Relaxed structures: Fm-3m Al(111) on Pnna BiTaO4(100)

8 cells of Al(111) on 1 of BiTaO4(100), with [1-21] along [001]; the film is strained by +4.5% and +1.9% in the plane and −2.3% along its normal. The learned potential PET-MAD placed the film on the substrate, for up to three pairs of terminations. DFT then relaxed up to 6 Å on each side of the interface, with the rest of the substrate held and the rest of the film rigid, and the same atoms of each slab alone.

The interface (48 Al, 14 Bi, 56 O and 14 Ta atoms), relaxed in r2SCAN+rVV10:
132
Lattice="4.963 0 0 0 11.7559 0 0 0 46.08" pbc="T T F"
O 3.046 4.445 6.966
O 4.548 1.93 7.243
O 2.477 9.231 7.41
Bi 1.296 6.186 7.776
O 4.877 7.752 7.813
Bi 0.817 0.431 8.024
Ta 3.667 3.33 8.195
Ta 3.588 8.851 8.723
O 2.233 2.087 8.765
O 0.246 4.277 8.937
O 4.397 10.716 8.978
O 2.639 6.998 9.188
O 0.161 1.385 9.926
O 2.687 4.279 9.868
O 2.449 9.464 10.327
Ta 1.31 2.989 10.414
O 4.804 8.193 10.491
Bi 3.651 6.025 10.92
Bi 3.79 11.647 10.949
O 2.465 2.193 11.643
O 0.048 3.651 11.631
Ta 1.202 8.804 11.602
O 1.995 6.988 11.882
O 0.461 10.652 11.86
O 4.525 1.143 12.883
O 2.92 4.735 12.883
Ta 3.722 2.939 13.156
O 0.035 8.172 13.185
O 2.446 9.462 13.185
Bi 1.121 0 13.8
Bi 1.36 5.878 13.8
O 2.446 2.294 14.415
O 0.035 3.584 14.415
Ta 3.722 8.817 14.444
O 2.92 7.021 14.716
O 4.525 10.613 14.716
O 0.438 1.143 15.7
O 2.043 4.735 15.7
Ta 1.241 2.939 15.973
O 4.928 8.172 16.002
O 2.517 9.462 16.002
Bi 3.842 0 16.617
Bi 3.603 5.878 16.617
O 2.517 2.294 17.232
O 4.928 3.584 17.232
Ta 1.241 8.817 17.261
O 2.043 7.021 17.533
O 0.438 10.613 17.533
O 4.525 1.143 18.517
O 2.92 4.735 18.517
Ta 3.722 2.939 18.79
O 0.035 8.172 18.819
O 2.446 9.462 18.819
Bi 1.121 0 19.434
Bi 1.36 5.878 19.434
O 2.446 2.294 20.049
O 0.035 3.584 20.049
Ta 3.722 8.817 20.078
O 2.92 7.021 20.35
O 4.525 10.613 20.35
O 0.487 1.102 21.408
O 1.988 4.78 21.407
O 0.082 8.02 21.479
O 2.404 9.61 21.474
Ta 1.232 2.94 21.593
Bi 3.78 0.008 22.311
Bi 3.656 5.86 22.316
Ta 1.244 8.816 22.746
O 2.489 2.363 22.917
O 4.956 3.527 22.926
O 2.647 7.525 23.304
O 4.809 10.114 23.291
O 2.304 9.942 24.134
O 4.452 1.119 24.153
O 2.969 4.747 24.166
O 0.195 7.712 24.156
Ta 3.717 2.908 24.389
Ta 3.73 8.83 24.733
Bi 1.258 5.612 25.431
Bi 1.205 0.166 25.552
O 2.539 2.255 25.837
O 4.935 3.646 25.815
O 4.7 9.845 26.05
O 2.79 7.86 26.073
Al 2.475 2.249 27.64
Al 4.922 3.689 27.629
Al 2.408 8.062 27.8
Al 0.017 9.6 27.802
Al 4.928 0.824 28.014
Al 2.506 5.113 27.975
Al 4.952 6.625 28.022
Al 2.5 11.05 28.043
Al 4.088 2.274 30.142
Al 1.607 3.669 30.12
Al 4.082 8.131 30.124
Al 1.659 0.783 30.178
Al 4.142 5.133 30.186
Al 1.664 6.616 30.173
Al 1.612 9.548 30.176
Al 4.159 11.028 30.175
Al 3.301 0.751 32.415
Al 0.819 2.22 32.415
Al 3.301 3.69 32.415
Al 0.819 5.159 32.415
Al 3.301 6.629 32.415
Al 0.819 8.098 32.415
Al 3.301 9.568 32.415
Al 0.819 11.037 32.415
Al 4.955 0.751 34.659
Al 2.473 2.22 34.659
Al 4.955 3.69 34.659
Al 2.473 5.159 34.659
Al 4.955 6.629 34.659
Al 2.473 8.098 34.659
Al 4.955 9.568 34.659
Al 2.473 11.037 34.659
Al 1.666 0.747 36.896
Al 4.147 2.217 36.896
Al 1.666 3.686 36.896
Al 4.147 5.156 36.896
Al 1.666 6.625 36.896
Al 4.147 8.095 36.896
Al 1.666 9.564 36.896
Al 4.147 11.034 36.896
Al 3.329 0.742 39.17
Al 0.847 2.212 39.17
Al 3.329 3.681 39.17
Al 0.847 5.151 39.17
Al 3.329 6.62 39.17
Al 0.847 8.09 39.17
Al 3.329 9.559 39.17
Al 0.847 11.029 39.17

The slab of Pnna BiTaO4(100) alone (14 Bi, 56 O and 14 Ta atoms), relaxed in r2SCAN+rVV10:
84
Lattice="4.963 0 0 0 11.7559 0 0 0 33.6" pbc="T T F"
O 3.046 4.445 7.151
O 4.548 1.93 7.427
O 2.477 9.231 7.594
Bi 1.296 6.186 7.96
O 4.877 7.752 7.997
Bi 0.817 0.431 8.209
Ta 3.667 3.33 8.379
O 2.233 2.087 8.95
Ta 3.588 8.851 8.908
O 0.246 4.277 9.121
O 4.397 10.716 9.162
O 2.639 6.998 9.373
O 0.161 1.385 10.111
O 2.687 4.279 10.052
O 2.449 9.464 10.511
Ta 1.31 2.989 10.598
O 4.804 8.193 10.676
Bi 3.651 6.025 11.104
Bi 3.79 11.647 11.133
O 2.465 2.193 11.828
O 0.048 3.651 11.815
Ta 1.202 8.804 11.786
O 0.461 10.652 12.044
O 1.995 6.988 12.066
O 4.525 1.143 13.067
O 2.92 4.735 13.067
Ta 3.722 2.939 13.34
O 0.035 8.172 13.369
O 2.446 9.462 13.369
Bi 1.121 0 13.984
Bi 1.36 5.878 13.984
O 2.446 2.294 14.599
O 0.035 3.584 14.599
Ta 3.722 8.817 14.628
O 2.92 7.021 14.9
O 4.525 10.613 14.9
O 0.438 1.143 15.884
O 2.043 4.735 15.884
Ta 1.241 2.939 16.157
O 4.928 8.172 16.186
O 2.517 9.462 16.186
Bi 3.842 0 16.801
Bi 3.603 5.878 16.801
O 2.517 2.294 17.416
O 4.928 3.584 17.416
Ta 1.241 8.817 17.445
O 2.043 7.021 17.717
O 0.438 10.613 17.717
O 4.525 1.143 18.701
O 2.92 4.735 18.701
Ta 3.722 2.939 18.974
O 0.035 8.172 19.003
O 2.446 9.462 19.003
Bi 1.121 0 19.618
Bi 1.36 5.878 19.618
O 2.446 2.294 20.233
O 0.035 3.584 20.233
Ta 3.722 8.817 20.262
O 2.92 7.021 20.534
O 4.525 10.613 20.534
O 1.997 4.773 21.534
O 0.466 1.101 21.568
Ta 1.201 2.957 21.804
O 0.054 8.111 21.788
O 2.468 9.565 21.776
Bi 3.789 0.103 22.461
Bi 3.659 5.734 22.482
O 4.808 3.567 22.921
Ta 1.321 8.761 23.009
O 2.459 2.289 23.075
O 2.709 7.478 23.544
O 0.161 10.361 23.497
O 2.633 4.766 24.209
O 4.38 1.039 24.45
O 0.282 7.464 24.494
Ta 3.578 2.905 24.683
O 2.249 9.668 24.651
Ta 3.688 8.404 25.216
Bi 0.817 11.3 25.392
O 4.868 4.009 25.564
Bi 1.326 5.525 25.674
O 2.45 2.595 26.002
O 4.545 9.816 26.179
O 3.075 7.288 26.439

The strained slab of Fm-3m Al(111) alone (48 Al atoms), relaxed in r2SCAN+rVV10:
48
Lattice="4.963 0 0 0 11.7559 0 0 0 25.6" pbc="T T F"
Al 4.934 0.765 7.167
Al 2.453 2.234 7.167
Al 4.934 3.704 7.167
Al 2.453 5.173 7.167
Al 4.934 6.642 7.167
Al 2.453 8.112 7.167
Al 4.934 9.582 7.167
Al 2.453 11.051 7.167
Al 1.636 0.76 9.441
Al 4.118 2.23 9.441
Al 1.636 3.699 9.441
Al 4.118 5.169 9.441
Al 1.636 6.638 9.441
Al 4.118 8.108 9.441
Al 1.636 9.577 9.441
Al 4.118 11.047 9.441
Al 3.306 0.76 11.678
Al 0.824 2.23 11.678
Al 3.306 3.699 11.678
Al 0.824 5.169 11.678
Al 3.306 6.638 11.678
Al 0.824 8.108 11.678
Al 3.306 9.577 11.678
Al 0.824 11.047 11.678
Al 4.96 0.76 13.922
Al 2.478 2.23 13.922
Al 4.96 3.699 13.922
Al 2.478 5.169 13.922
Al 4.96 6.638 13.922
Al 2.478 8.108 13.922
Al 4.96 9.577 13.922
Al 2.478 11.047 13.922
Al 1.671 0.757 16.159
Al 4.152 2.226 16.159
Al 1.671 3.696 16.159
Al 4.152 5.165 16.159
Al 1.671 6.635 16.159
Al 4.152 8.104 16.159
Al 1.671 9.574 16.159
Al 4.152 11.043 16.159
Al 3.334 0.752 18.433
Al 0.852 2.221 18.433
Al 3.334 3.691 18.433
Al 0.852 5.16 18.433
Al 3.334 6.63 18.433
Al 0.852 8.099 18.433
Al 3.334 9.569 18.433
Al 0.852 11.038 18.433
